Relaxed structures from a DFT study of Mg on Si's site at the 90° Shockley partial in Si (Fd-3m)

They can include metastable forms and reference structures, such as a clean host or a free molecule. Learned potentials proposed many of the starting structures, and made any amorphous part.

The defect in the dipole's cell (MgSi575, charge -2), relaxed in r2SCAN:
576
Lattice="18.8602 -18.9094 0.0129 21.0645 18.9094 -0.0214 0 0 15.3992" pbc="T T T"
Si 19.643 -16.149 0.017
Si 21.83 -15.348 0.018
Si 21.737 -12.99 0.013
Si 17.287 -12.204 0.014
Si 23.922 -12.162 0.013
Si 10.546 -9.894 0.008
Si 17.265 -9.837 0.01
Si 23.901 -9.82 0.009
Si 19.49 -9.051 0.012
Si 19.525 -6.69 0.012
Si 26.131 -6.701 0.003
Si 8.261 -5.887 0.007
Si 15.071 -5.899 0.004
Si 21.753 -5.899 0.01
Si 28.342 -5.934 0.026
Si 34.83 -3.67 0.001
Si 28.391 -3.592 0.035
Si 15.172 -3.534 0.005
Si 21.862 -3.54 0.011
Si 3.68 -2.755 0.02
Si 17.446 -2.758 0.005
Si 24.095 -2.745 0.004
Si 17.743 -0.409 0.014
Si 1.082 0.397 0.031
Si 19.981 0.396 -0.004
Si 20.254 2.747 0.007
Si 26.959 2.721 0.011
Si 34.046 2.703 -0.01
Si 7.34 2.789 0.001
Si 13.743 2.891 0.017
Si 22.499 3.543 0.008
Si 36.24 3.538 0.021
Si 15.951 3.601 0.008
Si 29.326 5.817 0.039
Si 16.016 5.936 0.012
Si 22.616 5.902 0.005
Si 18.227 6.705 0.005
Si 24.861 6.678 0.006
Si 18.251 9.05 0.008
Si 24.893 9.045 0.003
Si 11.645 9.059 -0.006
Si 13.851 9.821 0.027
Si 20.458 9.847 0
Si 27.129 9.831 0.012
Si 20.423 12.202 -0.001
Si 27.101 12.205 0
Si 16.033 12.915 0.001
Si 22.632 12.995 -0.005
Si 22.537 15.354 -0.006
Si 18.114 16.129 -0.004
Si 3.347 -0.396 0.081
Si 7.63 0.427 0.071
Si 29.202 3.457 0.124
Si 13.831 12.152 0.061
Si 30.61 -2.899 0.187
Si 13.35 0.609 0.264
Si 31.159 -0.677 0.689
Si 11.135 0.613 1.255
Si 33.358 -0.633 1.677
Si 11.722 -3.427 1.805
Si 10.577 2.864 1.758
Si 16.348 -16.144 1.947
Si 18.424 -12.987 1.936
Si 25.025 -12.959 1.923
Si 13.89 -12.264 1.929
Si 20.63 -12.196 1.937
Si 13.891 -9.87 1.924
Si 20.602 -9.84 1.933
Si 27.189 -9.82 1.909
Si 16.131 -9.066 1.936
Si 29.407 -9.097 1.93
Si 9.432 -9.049 1.934
Si 22.809 -9.04 1.936
Si 29.406 -6.778 1.937
Si 16.169 -6.689 1.94
Si 22.842 -6.689 1.934
Si 9.438 -6.644 1.927
Si 18.416 -5.909 1.938
Si 25.056 -5.906 1.928
Si 11.688 -5.827 1.867
Si 25.15 -3.553 1.93
Si 4.833 -3.532 1.948
Si 18.523 -3.545 1.941
Si 33.762 -2.922 1.936
Si 20.774 -2.752 1.932
Si 14.06 -2.703 1.908
Si 21.048 -0.401 1.917
Si 27.625 -0.424 1.883
Si 23.315 0.393 1.87
Si 37.719 0.402 1.921
Si 23.578 2.745 1.941
Si 4.077 2.762 1.933
Si 16.963 2.752 1.938
Si 32.714 3.369 1.894
Si 19.188 3.542 1.935
Si 25.853 3.492 1.935
Si 6.228 3.608 1.905
Si 12.709 3.727 1.921
Si 32.714 5.785 1.903
Si 19.297 5.897 1.932
Si 25.984 5.87 1.923
Si 12.734 6.034 1.933
Si 14.949 6.735 1.936
Si 21.52 6.696 1.929
Si 8.342 6.767 1.863
Si 28.257 9.046 1.949
Si 14.955 9.061 1.949
Si 21.556 9.056 1.928
Si 17.158 9.835 1.936
Si 23.781 9.847 1.925
Si 17.125 12.173 1.939
Si 23.755 12.212 1.924
Si 19.312 12.985 1.926
Si 25.979 13.012 1.925
Si 19.216 15.335 1.92
Si 21.4 16.143 1.919
Si 21.086 18.502 1.931
Si 18.541 -15.343 1.951
Si 31.607 -6.037 2.037
Si 27.367 -2.78 1.96
Si 7.058 -2.707 1.955
Si 14.532 -0.376 2.01
Si 4.48 0.416 2
Si 16.75 0.398 1.962
Si 30.339 2.666 2.02
Si 28.244 6.657 1.957
Si 31.591 -3.721 2.11
Si 6.793 -0.34 2.106
Si 29.826 0.343 2.309
Si 11.235 -0.345 3.462
Si 34.256 0.329 3.685
Si 9.471 3.682 3.694
Si 26.093 -9.067 3.841
Si 12.775 -9.039 3.842
Si 12.793 -6.638 3.822
Si 10.661 -2.651 3.752
Si 24.303 -0.401 3.826
Si 36.569 -0.417 3.79
Si 1.108 0.407 3.849
Si 26.523 0.371 3.776
Si 33.972 2.7 3.804
Si 13.679 2.779 3.827
Si 36.204 3.523 3.827
Si 9.451 6.006 3.765
Si 31.606 6.622 3.842
Si 24.873 6.686 3.843
Si 24.908 9.064 3.847
Si 27.142 12.264 3.85
Si 22.62 12.988 3.846
Si 22.52 15.344 3.843
Si 18.111 16.144 3.842
Si 19.659 -16.143 3.874
Si 21.841 -15.341 3.874
Si 15.059 -13.017 3.851
Si 21.736 -12.99 3.862
Si 17.284 -12.218 3.858
Si 23.928 -12.192 3.858
Si 10.545 -9.881 3.856
Si 17.262 -9.852 3.856
Si 23.894 -9.849 3.857
Si 19.488 -9.062 3.858
Si 19.525 -6.702 3.857
Si 26.1 -6.739 3.853
Si 28.315 -6.037 3.858
Si 15.055 -5.874 3.862
Si 21.75 -5.904 3.857
Si 8.324 -5.806 3.861
Si 28.339 -3.729 3.867
Si 34.824 -3.624 3.889
Si 15.13 -3.497 3.87
Si 21.857 -3.549 3.854
Si 8.312 -3.391 3.852
Si 3.655 -2.76 3.863
Si 24.084 -2.756 3.851
Si 17.424 -2.746 3.868
Si 3.337 -0.401 3.871
Si 17.724 -0.397 3.924
Si 13.431 0.421 3.901
Si 19.995 0.392 3.876
Si 20.251 2.745 3.865
Si 26.98 2.703 3.87
Si 7.299 2.892 3.855
Si 15.893 3.55 3.856
Si 22.492 3.541 3.86
Si 29.349 5.816 3.903
Si 15.991 5.901 3.861
Si 22.624 5.905 3.851
Si 18.207 6.681 3.855
Si 11.643 6.771 3.854
Si 18.24 9.03 3.856
Si 11.641 9.09 3.862
Si 13.862 9.803 3.888
Si 20.445 9.838 3.852
Si 27.145 9.878 3.858
Si 13.85 12.121 3.926
Si 20.414 12.193 3.851
Si 16.026 12.944 3.871
Si 30.475 -2.87 4.03
Si 29.332 3.41 3.983
Si 7.706 0.602 4.122
Si 29.916 -0.612 4.525
Si 9.909 0.606 5.124
Si 27.703 -0.608 5.528
Si 10.445 2.85 5.628
Si 11.711 -3.439 5.738
Si 33.417 -0.43 5.723
Si 37.698 0.395 5.709
Si 8.359 6.75 5.716
Si 21.104 18.512 5.745
Si 16.293 -16.155 5.783
Si 18.505 -15.358 5.79
Si 18.411 -12.999 5.788
Si 25.026 -12.943 5.796
Si 13.937 -12.215 5.779
Si 20.621 -12.208 5.788
Si 20.589 -9.852 5.786
Si 13.913 -9.837 5.767
Si 27.198 -9.827 5.762
Si 9.43 -9.053 5.785
Si 16.149 -9.052 5.78
Si 22.798 -9.059 5.781
Si 29.404 -9.064 5.798
Si 9.434 -6.651 5.783
Si 16.183 -6.684 5.777
Si 22.823 -6.712 5.783
Si 29.402 -6.741 5.807
Si 18.428 -5.907 5.781
Si 25.034 -5.94 5.778
Si 11.682 -5.837 5.761
Si 25.099 -3.604 5.782
Si 4.817 -3.539 5.779
Si 18.538 -3.549 5.78
Si 27.31 -2.892 5.774
Si 20.788 -2.752 5.781
Si 33.708 -2.795 5.788
Si 7.031 -2.708 5.77
Si 14.019 -2.7 5.818
Si 21.071 -0.403 5.793
Si 4.324 0.409 5.822
Si 16.587 0.402 5.847
Si 23.311 0.402 5.776
Si 16.936 2.745 5.785
Si 4.093 2.774 5.781
Si 23.593 2.754 5.78
Si 19.163 3.534 5.777
Si 25.871 3.523 5.777
Si 32.859 3.497 5.777
Si 6.246 3.632 5.8
Si 12.657 3.581 5.756
Si 12.703 5.926 5.765
Si 19.291 5.892 5.778
Si 25.972 5.893 5.776
Si 32.779 5.873 5.768
Si 14.917 6.686 5.789
Si 21.517 6.691 5.773
Si 28.231 6.664 5.801
Si 14.941 9.023 5.807
Si 21.553 9.051 5.774
Si 28.254 9.053 5.781
Si 17.148 9.809 5.781
Si 23.777 9.84 5.77
Si 17.125 12.15 5.78
Si 23.75 12.204 5.767
Si 19.307 12.987 5.775
Si 25.967 13.011 5.767
Si 19.216 15.344 5.77
Si 21.404 16.149 5.768
Si 31.607 -6 5.851
Si 31.581 -3.676 5.908
Si 6.531 -0.374 5.883
Si 14.265 -0.339 5.948
Si 30.629 2.68 5.881
Si 31.23 0.371 6.185
Si 9.816 -0.375 7.309
Si 10.411 -2.682 7.595
Si 24.465 -0.407 7.646
Si 26.791 0.334 7.552
Si 34.515 0.372 7.614
Si 9.467 3.675 7.589
Si 9.442 5.998 7.643
Si 19.656 -16.146 7.708
Si 21.84 -15.346 7.712
Si 15.068 -13 7.714
Si 21.741 -12.989 7.712
Si 17.29 -12.205 7.715
Si 23.925 -12.159 7.712
Si 10.548 -9.872 7.713
Si 17.263 -9.839 7.712
Si 23.904 -9.817 7.709
Si 12.784 -9.058 7.696
Si 19.489 -9.052 7.711
Si 26.111 -9.034 7.687
Si 12.815 -6.672 7.673
Si 19.524 -6.692 7.712
Si 26.135 -6.694 7.704
Si 8.261 -5.884 7.707
Si 15.072 -5.9 7.705
Si 21.753 -5.901 7.71
Si 28.347 -5.926 7.728
Si 28.395 -3.58 7.739
Si 34.808 -3.636 7.69
Si 8.188 -3.511 7.697
Si 15.171 -3.534 7.704
Si 21.862 -3.541 7.711
Si 3.681 -2.752 7.72
Si 17.445 -2.759 7.705
Si 24.097 -2.75 7.705
Si 17.741 -0.41 7.714
Si 36.726 -0.408 7.668
Si 1.087 0.399 7.73
Si 19.979 0.394 7.696
Si 20.238 2.745 7.697
Si 27.019 2.699 7.667
Si 34.004 2.709 7.723
Si 7.343 2.791 7.703
Si 13.739 2.891 7.719
Si 29.34 3.426 7.727
Si 22.477 3.546 7.689
Si 36.222 3.543 7.705
Si 15.946 3.599 7.712
Si 29.355 5.829 7.715
Si 16.015 5.933 7.713
Si 22.611 5.904 7.699
Si 31.608 6.634 7.697
Si 11.646 6.74 7.685
Si 18.226 6.703 7.704
Si 24.856 6.685 7.699
Si 18.252 9.047 7.706
Si 11.645 9.062 7.695
Si 24.889 9.052 7.696
Si 13.852 9.822 7.729
Si 20.456 9.848 7.7
Si 27.12 9.853 7.697
Si 20.424 12.204 7.698
Si 27.098 12.221 7.691
Si 16.024 12.937 7.693
Si 22.632 12.997 7.695
Si 22.539 15.356 7.692
Si 18.104 16.135 7.693
Si 3.35 -0.394 7.781
Si 7.633 0.428 7.771
Si 13.83 12.154 7.764
Si 30.608 -2.843 7.871
Si 13.349 0.608 7.964
Si 31.139 -0.594 8.385
Si 11.135 0.614 8.956
Si 33.35 -0.607 9.381
Si 11.723 -3.426 9.504
Si 10.577 2.864 9.461
Si 16.358 -16.142 9.625
Si 18.549 -15.342 9.63
Si 18.426 -12.986 9.637
Si 25.025 -12.958 9.623
Si 13.893 -12.26 9.639
Si 20.632 -12.195 9.635
Si 13.893 -9.867 9.63
Si 20.603 -9.839 9.633
Si 27.19 -9.817 9.61
Si 16.132 -9.064 9.639
Si 29.407 -9.092 9.63
Si 9.432 -9.044 9.641
Si 22.81 -9.039 9.635
Si 29.405 -6.771 9.641
Si 16.17 -6.688 9.641
Si 22.843 -6.688 9.634
Si 9.438 -6.64 9.628
Si 18.417 -5.908 9.638
Si 25.057 -5.904 9.63
Si 11.689 -5.825 9.568
Si 25.153 -3.551 9.633
Si 4.834 -3.532 9.648
Si 18.525 -3.544 9.641
Si 33.752 -2.901 9.636
Si 20.776 -2.752 9.633
Si 14.06 -2.703 9.608
Si 21.053 -0.401 9.615
Si 27.637 -0.422 9.601
Si 23.323 0.392 9.566
Si 37.716 0.402 9.617
Si 23.578 2.747 9.594
Si 4.078 2.763 9.633
Si 16.964 2.751 9.638
Si 32.719 3.379 9.649
Si 19.188 3.542 9.633
Si 25.848 3.499 9.582
Si 6.229 3.609 9.605
Si 12.709 3.727 9.624
Si 32.717 5.793 9.625
Si 19.298 5.897 9.629
Si 25.98 5.878 9.609
Si 12.735 6.034 9.633
Si 14.95 6.735 9.637
Si 21.52 6.696 9.627
Si 28.236 6.679 9.633
Si 8.343 6.769 9.563
Si 14.955 9.062 9.649
Si 21.557 9.056 9.626
Si 28.253 9.06 9.612
Si 17.158 9.835 9.628
Si 23.781 9.848 9.624
Si 17.124 12.175 9.624
Si 23.756 12.213 9.622
Si 19.312 12.986 9.623
Si 25.979 13.012 9.624
Si 19.215 15.337 9.615
Si 21.399 16.143 9.615
Si 21.084 18.502 9.625
Si 31.6 -6.011 9.727
Si 27.369 -2.777 9.667
Si 7.059 -2.707 9.655
Si 14.532 -0.376 9.71
Si 4.481 0.416 9.701
Si 16.75 0.397 9.662
Si 30.339 2.682 9.723
Si 31.577 -3.687 9.803
Si 6.794 -0.34 9.806
Si 29.827 0.362 10.061
Si 11.235 -0.345 11.163
Si 34.259 0.331 11.402
Si 9.468 3.682 11.396
Si 26.091 -9.066 11.542
Si 12.774 -9.036 11.547
Si 12.794 -6.637 11.523
Si 10.661 -2.652 11.453
Si 24.313 -0.396 11.527
Si 36.567 -0.42 11.485
Si 1.103 0.405 11.547
Si 26.528 0.391 11.481
Si 26.916 2.736 11.517
Si 34.038 2.709 11.521
Si 13.684 2.779 11.529
Si 22.514 3.539 11.542
Si 36.244 3.524 11.505
Si 22.627 5.904 11.545
Si 9.45 6.006 11.465
Si 24.874 6.684 11.54
Si 24.91 9.06 11.542
Si 20.415 12.192 11.549
Si 27.145 12.253 11.545
Si 22.622 12.986 11.546
Si 22.52 15.342 11.541
Si 18.114 16.142 11.538
Si 19.65 -16.145 11.567
Si 21.834 -15.342 11.569
Si 15.063 -13.015 11.56
Si 21.735 -12.991 11.562
Si 17.284 -12.214 11.559
Si 23.926 -12.193 11.558
Si 10.546 -9.892 11.561
Si 17.267 -9.848 11.558
Si 23.893 -9.85 11.557
Si 19.491 -9.058 11.557
Si 19.528 -6.698 11.558
Si 26.099 -6.739 11.554
Si 28.312 -6.032 11.563
Si 15.056 -5.872 11.564
Si 21.752 -5.901 11.557
Si 8.324 -5.808 11.563
Si 28.344 -3.722 11.574
Si 34.835 -3.644 11.572
Si 15.132 -3.495 11.569
Si 21.86 -3.546 11.554
Si 8.312 -3.392 11.553
Si 3.655 -2.764 11.563
Si 24.086 -2.751 11.552
Si 17.426 -2.744 11.568
Si 3.334 -0.404 11.57
Si 17.728 -0.396 11.623
Si 13.432 0.422 11.601
Si 19.999 0.394 11.573
Si 20.267 2.747 11.555
Si 7.295 2.892 11.557
Si 15.899 3.55 11.558
Si 29.172 3.502 11.559
Si 15.993 5.901 11.561
Si 29.311 5.85 11.563
Si 31.594 6.611 11.559
Si 18.209 6.682 11.553
Si 11.642 6.771 11.554
Si 18.241 9.031 11.551
Si 11.64 9.09 11.562
Si 13.858 9.813 11.582
Si 20.448 9.836 11.552
Si 27.151 9.862 11.551
Si 13.844 12.134 11.616
Si 16.03 12.932 11.556
Si 30.472 -2.849 11.729
Si 7.704 0.602 11.823
Si 29.978 -0.585 12.288
Si 9.908 0.606 12.824
Si 27.732 -0.574 13.235
Si 10.445 2.849 13.328
Si 11.712 -3.439 13.438
Si 33.471 -0.521 13.429
Si 37.695 0.392 13.409
Si 8.357 6.748 13.415
Si 21.1 18.51 13.444
Si 16.299 -16.155 13.484
Si 18.506 -15.36 13.49
Si 18.411 -12.998 13.488
Si 25.023 -12.944 13.496
Si 13.939 -12.182 13.479
Si 20.62 -12.207 13.487
Si 13.935 -9.815 13.467
Si 20.591 -9.85 13.486
Si 27.197 -9.828 13.461
Si 9.429 -9.059 13.486
Si 22.799 -9.055 13.481
Si 29.402 -9.065 13.497
Si 16.162 -9.031 13.479
Si 9.435 -6.656 13.483
Si 16.194 -6.67 13.477
Si 22.827 -6.707 13.483
Si 29.404 -6.744 13.506
Si 31.607 -5.995 13.548
Si 18.435 -5.896 13.481
Si 25.037 -5.931 13.479
Si 11.681 -5.837 13.462
Si 25.11 -3.592 13.483
Si 4.817 -3.55 13.479
Si 18.544 -3.541 13.48
Si 27.319 -2.863 13.474
Si 33.751 -2.856 13.489
Si 7.028 -2.71 13.47
Si 14.02 -2.699 13.518
Si 20.792 -2.745 13.481
Si 21.075 -0.397 13.491
Si 4.319 0.408 13.521
Si 16.591 0.404 13.546
Si 23.311 0.409 13.474
Si 16.952 2.746 13.485
Mg 30.562 2.684 13.528
Si 4.081 2.773 13.482
Si 23.594 2.76 13.48
Si 19.184 3.535 13.477
Si 25.862 3.529 13.476
Si 32.973 3.506 13.455
Si 6.236 3.63 13.5
Si 12.657 3.581 13.455
Si 12.703 5.926 13.464
Si 19.296 5.894 13.477
Si 25.969 5.895 13.476
Si 32.815 5.856 13.463
Si 14.917 6.691 13.486
Si 21.523 6.686 13.473
Si 28.227 6.658 13.502
Si 14.939 9.029 13.502
Si 21.557 9.047 13.474
Si 28.254 9.042 13.484
Si 17.149 9.807 13.478
Si 23.783 9.834 13.471
Si 17.126 12.146 13.475
Si 23.751 12.199 13.468
Si 19.308 12.984 13.473
Si 25.972 12.996 13.469
Si 19.218 15.341 13.468
Si 21.404 16.147 13.467
Si 31.592 -3.673 13.6
Si 6.527 -0.376 13.582
Si 14.268 -0.338 13.647
Si 31.377 0.291 13.948
Si 9.814 -0.376 15.009
Si 26.773 0.355 15.249
Si 10.41 -2.684 15.295
Si 24.459 -0.402 15.346
Si 34.527 0.356 15.309
Si 9.463 3.674 15.287
Si 9.441 5.997 15.342
Si 15.067 -13.002 15.404
Si 12.781 -9.061 15.391
Si 26.107 -9.039 15.387
Si 12.814 -6.675 15.373
Si 8.186 -3.514 15.397
Si 36.733 -0.416 15.375
Si 31.596 6.608 15.375
Si 11.646 6.737 15.384
